Relaxed structures: amorphous Al62Si38 oxynitride with 43% N

A learned potential made each cell by melting and quenching, and DFT then relaxed it at 0 K.

A cell of the glass, with its volume free (Al25N25O32Si16), relaxed in r2SCAN+rVV10:
98
Lattice="10.4782 0 0 0 10.4782 0 0 0 10.4782" pbc="T T T"
Al 2.052 2.913 0.032
Al 2.784 8.294 0.185
N 6.504 8.284 0.188
Al 5.252 6.929 0.324
O 2.803 9.991 0.391
N 9.226 1.685 0.466
N 5.918 5.303 0.492
N 1.277 7.296 0.791
O 2.228 4.258 1.278
Al 10.18 8.324 1.409
Si 2.887 0.645 1.545
N 1.569 1.792 1.459
O 4.019 7.751 1.473
Al 6.111 0.477 1.649
Si 10.407 1.171 1.571
N 4.419 1.468 1.651
Al 8.353 2.747 1.862
Al 1.835 5.89 1.927
N 0.101 10.01 2.002
Si 6.381 5.125 2.065
N 8.776 7.433 2.094
Al 7.089 8.049 2.086
O 6.878 1.918 2.32
O 7.951 4.55 2.283
Al 1.021 3.463 2.532
O 0.314 5.165 2.495
O 6.239 9.524 2.743
N 9.913 2.364 2.795
N 6.007 6.662 2.79
O 5.435 4.076 2.944
Si 4.389 7.154 2.94
Al 9.198 5.865 2.955
O 2.738 10.332 2.973
Al 5.047 2.326 3.204
Si 1.172 9.837 3.339
N 3.149 6.06 3.43
O 1.318 8.259 3.656
Al 4.221 4.686 4.104
O 4.151 8.288 4.092
Al 5.187 9.728 4.249
O 5.404 1.006 4.342
O 3.642 3.047 4.3
Al 10.452 2.018 4.48
O 1.161 3.503 4.451
N 0.745 0.361 4.619
N 9.429 5.782 4.726
Al 2.513 7.633 4.807
Al 0.515 5.132 5.404
O 5.21 4.953 5.552
O 9.461 2.211 5.839
Al 6.407 0.9 5.884
Al 2.547 2.974 5.858
O 1.465 6.647 5.855
N 7.94 10.402 5.969
Si 1.557 0.06 6.092
Si 8.677 6.37 6.127
N 7.148 7.137 6.138
N 5.416 9.618 6.097
N 2.542 9.126 6.195
O 2.121 1.457 6.549
N 6.573 2.615 6.514
Al 7.17 8.908 6.562
Al 5.693 6.27 6.686
Al 9.34 0.613 6.786
Si 5.355 3.72 6.786
O 1.207 4.153 6.767
Al 8.318 3.097 6.877
O 9.618 7.525 6.913
O 3.85 3.301 6.966
Al 0.806 8.108 6.96
Si 4.134 8.923 6.983
N 8.765 4.872 7.065
N 4.122 7.169 7.069
O 0.291 10.005 7.075
O 5.837 4.886 7.913
O 8.999 1.791 8.137
Si 3.074 6.702 8.345
Si 1.123 4.473 8.391
O 7.2 9.093 8.423
N 1.72 7.782 8.603
O 4.542 9.379 8.552
O 2.607 5.159 8.652
Si 8.907 5.229 8.709
N 0.04 5.697 9.007
O 7.81 6.343 9.106
N 0.669 3.124 9.322
Si 9.478 2.57 9.531
Si 5.919 9.488 9.467
N 8.376 3.889 9.584
Al 6.554 4.381 9.559
Al 8.003 7.956 9.584
O 3.87 7.104 9.731
Si 0.547 7.151 9.675
O 3.347 2.042 9.78
O 5.77 2.898 9.791
O 9.734 8.203 10
N 5.85 0.402 10.321
Si 4.824 1.783 10.338

A cell of the glass, with its volume free (Al26N24O33Si15), relaxed in r2SCAN+rVV10:
98
Lattice="10.3922 0 0 0 10.3922 0 0 0 10.3922" pbc="T T T"
O 3.047 1.989 0.005
Si 9.89 3.179 0.317
O 9.643 4.928 0.338
N 0.559 7.601 0.378
Si 6.196 3.743 0.535
Si 2.271 7.214 0.502
O 4.608 10.032 0.459
O 4.808 4.436 0.761
O 0.694 0.095 0.909
O 5.618 7.418 0.852
Al 1.679 1.656 1.051
N 2.425 5.648 1.051
O 8.33 7.393 1.198
Al 7.306 1.414 1.325
O 8.874 2.366 1.364
Al 9.806 6.472 1.367
N 0.713 3.185 1.689
Al 0.831 8.951 1.69
Si 6.87 7.218 1.832
N 2.645 8.373 1.855
O 6.686 3.16 2.014
Al 3.94 5.208 1.971
Si 1.476 4.668 2.108
Al 3.731 10.008 2.125
N 2.753 1.093 2.453
O 6.77 0.36 2.644
N 0.285 5.708 2.728
O 6.914 5.794 2.66
Al 9.732 2.626 2.967
N 2.873 4.041 3.042
O 10.285 8.653 3.07
O 6.431 8.018 3.229
Al 7.215 4.152 3.375
Si 3.136 7.843 3.446
Si 3.001 2.352 3.504
O 9.803 1.077 3.641
N 4.082 6.418 3.552
O 8.799 3.75 3.855
N 4.005 9.235 3.894
Al 6.554 9.64 3.967
O 4.494 2.259 4.152
Al 5.947 6.372 4.202
Al 9.801 9.884 4.17
Al 0.445 6.369 4.332
N 5.887 4.546 4.549
O 1.804 7.627 4.461
Al 3.233 5.104 4.56
O 1.773 2.371 4.687
O 8.223 9.109 4.656
O 1.555 5.227 5.189
Si 5.115 3.297 5.272
Si 4.036 9.528 5.573
N 9.695 6.936 5.726
Si 8.181 7.804 5.73
N 6.711 7.017 5.819
N 0.41 9.942 5.829
O 3.437 0.645 5.902
Al 1.674 1.001 5.89
N 5.717 9.826 5.911
N 3.664 4.013 6.026
Al 1.657 3.662 6.113
Al 1.32 8.342 6.06
O 5.9 2.424 6.36
N 3.058 8.637 6.65
Al 5.055 1.059 6.939
O 0.144 4.411 7.091
O 8.159 8.949 7.07
N 1.37 2.179 7.225
Si 10.187 6.026 7.188
Al 9.571 10.132 7.201
O 3.848 6.318 7.318
Al 5.839 6.604 7.407
Si 6.515 9.337 7.413
O 8.979 1.308 7.633
Si 4.086 4.667 7.578
N 1.109 7.174 7.646
O 5.668 4.898 7.867
Si 2.852 7.514 7.913
Al 10.139 2.698 8.008
O 6.478 0.445 8.095
O 4.012 1.326 8.324
N 5.832 8.171 8.387
N 9.107 6.305 8.513
O 3.026 4.046 8.582
Al 2.478 2.349 8.733
O 10.16 9.503 8.763
Al 7.6 1.677 8.929
N 8.732 3.341 9.099
Al 10.293 7.745 9.08
Si 8.494 4.981 9.454
N 3.181 7.766 9.554
N 0.486 2.111 9.727
Al 9.985 0.435 9.981
Al 4.607 1.257 10.006
Al 4.906 8.394 9.986
O 8.25 0.545 10.237
N 6.214 2.181 10.185
O 7.101 4.983 10.287

A cell of the glass, with its volume free (Al26N24O33Si15), relaxed in r2SCAN+rVV10:
98
Lattice="10.3697 0 0 0 10.3697 0 0 0 10.3697" pbc="T T T"
N 4.801 0.194 0.123
Al 6.374 1.114 0.243
N 6.116 3.041 0.454
O 3.239 7.703 0.464
O 3.703 4.765 0.552
O 5.76 7.805 0.625
Al 2.04 3.845 0.693
Al 8.213 9.621 0.802
O 9.28 2.062 0.938
O 8.279 7.857 0.909
Al 4.454 9.011 0.951
Si 0.939 9.056 1.025
O 9.909 9.934 0.969
Si 7.935 6.27 1.058
Al 0.452 1.204 1.502
O 1.822 10.348 1.463
Al 3.185 6.234 1.586
Si 0.339 6.253 1.573
N 7.13 0.363 1.772
O 1.509 2.625 1.842
N 1.636 5.226 1.945
O 6.573 5.756 1.861
N 9.188 5.622 2.008
Al 6.188 4.008 2.107
N 0.739 7.81 2.159
Al 5.824 7.318 2.485
Al 8.14 1.69 2.591
O 7.821 3.469 2.71
N 4.984 9.012 2.754
Al 5.894 0.163 3.133
O 9.757 1.083 3.083
N 4.064 6.69 3.229
Al 1.411 3.661 3.304
Si 8.877 4.587 3.339
N 5.093 3.982 3.493
O 4.267 1.115 3.604
O 7.067 7.591 3.694
O 10.162 3.827 3.84
Al 1.043 8.203 3.961
Si 3.991 8.329 3.979
N 2.543 9.236 3.989
Si 2.861 0.488 4.243
N 6.832 1.384 4.177
N 1.592 1.646 4.359
Al 5.308 2.459 4.374
Al 3.98 5.121 4.372
Si 0.045 1.028 4.566
O 2.545 4.03 4.612
O 8.151 5.338 4.569
O 10.339 9.662 4.843
O 1.244 6.821 4.96
Si 7.664 6.828 4.963
O 8.919 7.68 5.544
N 4.589 8.562 5.614
O 9.442 1.623 5.665
Al 7.718 1.348 5.763
Al 2.596 2.578 5.762
O 3.183 0.674 5.885
O 4.462 2.827 5.971
N 3.925 5.89 6.113
Si 9.356 9.122 6.103
O 6.583 6.669 6.17
Al 2.115 6.61 6.429
O 7.877 9.997 6.384
Si 5.061 7.186 6.478
Al 3.357 9.521 6.724
O 6.88 2.452 6.799
O 2.222 8.223 7.112
Si 5.398 2.703 7.331
O 1.843 2.851 7.264
N 9.934 9.284 7.647
O 9.991 5.924 7.885
Al 4.043 5.481 7.959
O 4.98 1.386 8.189
N 4.823 7.224 8.236
Al 8.211 9.727 8.181
N 5.265 4.081 8.396
N 2.289 6.044 8.358
N 2.899 10.024 8.496
O 7.677 8.098 8.633
Al 0.958 9.992 8.587
Si 1.51 2.59 8.819
Si 0.792 5.473 8.936
Al 8.93 6.808 8.936
O 8.433 3.088 9.003
Al 2.759 7.921 8.952
N 0.377 1.322 9.17
Si 3.826 0.825 9.292
Al 7.051 4.03 9.422
Al 6.255 7.266 9.384
N 7.931 0.468 9.584
N 0.934 3.966 9.612
Si 9.136 1.802 9.677
N 3.024 2.335 9.719
N 7.537 5.809 9.788
O 1.158 8.657 9.805
Al 4.49 3.458 10.024
O 0.072 6.388 10.233

A cell of the glass, with its volume free (Al25N25O32Si16), relaxed in r2SCAN+rVV10:
98
Lattice="10.2652 0 0 0 10.2652 0 0 0 10.2652" pbc="T T T"
Al 9.173 0.319 0.228
N 0.2 6.113 0.194
O 7.945 1.543 0.278
N 2.319 8.659 0.38
Al 7.834 4.313 0.56
N 5.901 9.335 0.627
O 0.427 1.175 0.677
Al 4.334 8.304 0.748
Al 8.844 7.337 0.772
O 7.508 6.045 1.008
N 4.701 6.554 1.03
N 4.211 3.836 1.188
Si 3.46 5.386 1.166
O 3.166 0.642 1.362
N 8.657 9.233 1.408
O 7.043 3.306 1.827
Si 0.44 5.592 1.845
Si 2.411 9.556 1.849
Al 0.496 2.445 1.938
Si 6.123 6.431 1.919
Si 6.976 9.311 1.939
N 9.853 4.117 2.117
N 2.118 5.702 2.259
Si 5.465 3.653 2.373
O 9.703 6.854 2.376
O 3.531 8.547 2.584
N 6.567 7.847 2.741
Al 3.511 1.67 2.752
O 1.124 9.668 2.753
O 9.304 1.468 2.865
O 5.846 5.166 2.942
Al 9.689 9.929 2.875
Al 7.604 2.095 3.036
O 6.865 0.337 3.064
N 1.897 2.43 3.145
N 5.194 2.333 3.319
O 3.759 0.317 3.97
Al 9.661 4.042 3.955
Al 9.3 7.073 4.128
Al 2.051 5.786 4.156
Al 5.448 0.693 4.278
O 7.993 3.483 4.28
N 9.22 8.88 4.251
O 0.166 5.667 4.449
Al 3.543 8.851 4.432
Al 6.339 7.542 4.517
Si 1.947 2.871 4.75
O 7.758 6.387 4.738
O 2.329 7.377 4.893
O 2.594 4.35 4.997
O 4.995 6.556 5.069
O 5.513 9.059 5.099
O 0.339 3.174 5.214
Al 7.426 4.756 5.428
O 5.913 1.326 5.824
Si 9.417 9.407 5.786
O 2.437 1.788 5.884
O 8.445 0.519 6.148
O 0.591 10.185 6.203
N 3.206 9.288 6.329
Si 5.126 6.001 6.606
Si 2.155 0.391 6.679
O 8.736 4.467 6.677
N 6.184 4.725 6.738
Al 2.444 7.556 6.699
Al 0.13 3.931 6.83
N 8.98 8.197 6.837
Si 6.946 0.888 6.915
Al 4.954 8.971 7.034
N 3.552 6.157 7.266
O 5.953 7.386 7.272
Al 9.311 1.218 7.614
O 0.231 2.449 7.811
N 7.644 2.096 7.893
Al 7.444 4.067 7.935
Al 7.481 8.125 7.881
N 6.487 9.805 7.903
N 1.093 4.991 7.979
Si 2.8 5.021 8.254
N 1.507 8.039 8.296
Al 9.947 8.549 8.33
N 2.215 0.611 8.399
O 3.571 3.657 8.519
N 9.721 0.004 8.839
N 4.232 8.989 8.925
Si 2.563 9.338 9.022
Al 1.049 1.727 9.313
O 8.539 7.723 9.298
O 8.933 4.319 9.359
Si 5.473 10.076 9.418
N 5.338 1.478 9.513
Si 6.9 2.124 9.47
Si 0.279 4.654 9.469
N 6.515 3.805 9.574
Al 4.697 3.202 9.748
O 2.768 5.709 9.874
Al 1.644 7.107 9.907
O 1.076 3.393 10.168

A cell of the glass, with its volume free (Al26N24O33Si15), relaxed in r2SCAN+rVV10:
98
Lattice="10.3412 0 0 0 10.3412 0 0 0 10.3412" pbc="T T T"
O 8.715 8.169 0.023
Al 8.607 10.011 0.135
Si 2.504 2.445 0.179
Si 7.51 7.043 0.226
O 8.743 5.86 0.349
N 4.131 6.623 0.382
Al 4.564 4.694 0.504
O 6.056 1.69 0.643
O 2.846 4.114 0.572
Si 1.187 9.179 0.569
Al 2.25 6.115 0.744
Al 7.665 2.246 1.017
O 5.06 9.168 1.033
O 10.201 10.027 1.028
Al 4.779 0.534 1.133
O 2.41 10.012 1.099
O 0.062 4.123 1.154
N 1.074 7.624 1.207
Si 5.034 7.643 1.533
O 8.209 0.694 1.629
Si 8.985 4.822 1.728
N 6.677 7.047 1.657
O 1.949 2.193 1.768
N 7.741 3.752 2.002
O 4.871 4.372 2.226
Al 1.568 3.871 2.383
N 2.205 5.64 2.594
Al 9.498 0.148 2.719
Al 2.403 0.49 2.713
O 4.123 1.114 2.655
Al 6.285 3.672 3.132
N 9.378 5.762 3.116
Al 1.616 7.38 3.075
N 4.604 7.211 3.158
Al 6.38 6.685 3.416
Al 3.823 5.354 3.546
O 8.589 9.22 3.547
N 0.739 0.613 3.675
N 2.652 9.021 3.7
O 0.32 3.431 3.754
N 5.598 9.703 3.827
Al 9.037 7.489 3.883
Si 5.06 0.97 4.098
N 6.294 2.158 4.159
O 6.095 5.111 4.182
Si 4.282 8.642 4.172
O 3.01 3.66 4.297
Si 9.863 4.776 4.452
N 0.397 7.781 4.453
Si 0.376 1.957 4.716
Al 7.108 9.17 4.705
N 7.41 7.301 4.824
Al 1.18 9.443 4.823
O 9.146 1.747 4.904
O 3.301 6.021 5.204
N 3.876 1.024 5.273
Al 7.531 1.835 5.476
Si 3.225 2.463 5.646
N 8.598 4.58 5.58
Al 7.05 5.558 5.64
O 4.577 8.294 5.731
Al 2.395 4.634 5.794
N 0.651 5.216 5.767
O 7.262 0.038 5.993
N 1.472 2.308 5.979
Al 0.575 7.074 6.158
O 0.469 9.744 6.442
Al 3.596 7.161 6.563
N 3.625 3.662 6.843
O 6.21 4.841 6.922
Si 9.591 5.056 6.921
N 1.976 7.779 7.035
O 7.542 2.175 7.294
O 9.59 6.658 7.336
Al 6.987 0.433 7.681
Al 1.196 1.735 7.749
Si 4.826 4.595 7.733
Si 1.378 9.172 7.672
O 9.861 1.321 7.897
O 2.273 0.194 8.012
N 4.218 6.186 7.953
O 5.365 0.932 8.164
N 9.548 4.054 8.233
Si 8.848 2.5 8.294
Al 3.906 0.075 8.705
O 4.25 8.719 8.81
Si 4.752 7.209 9.143
O 7.695 10.149 9.071
N 1.424 2.663 9.297
N 5.222 3.981 9.309
O 0.793 8.823 9.272
Al 5.293 2.212 9.444
O 6.427 7.127 9.367
Al 0.416 4.12 9.637
O 1.048 5.806 9.711
O 8.437 2.375 9.84
N 3.757 1.361 10.1
Al 10.22 7.097 10.108
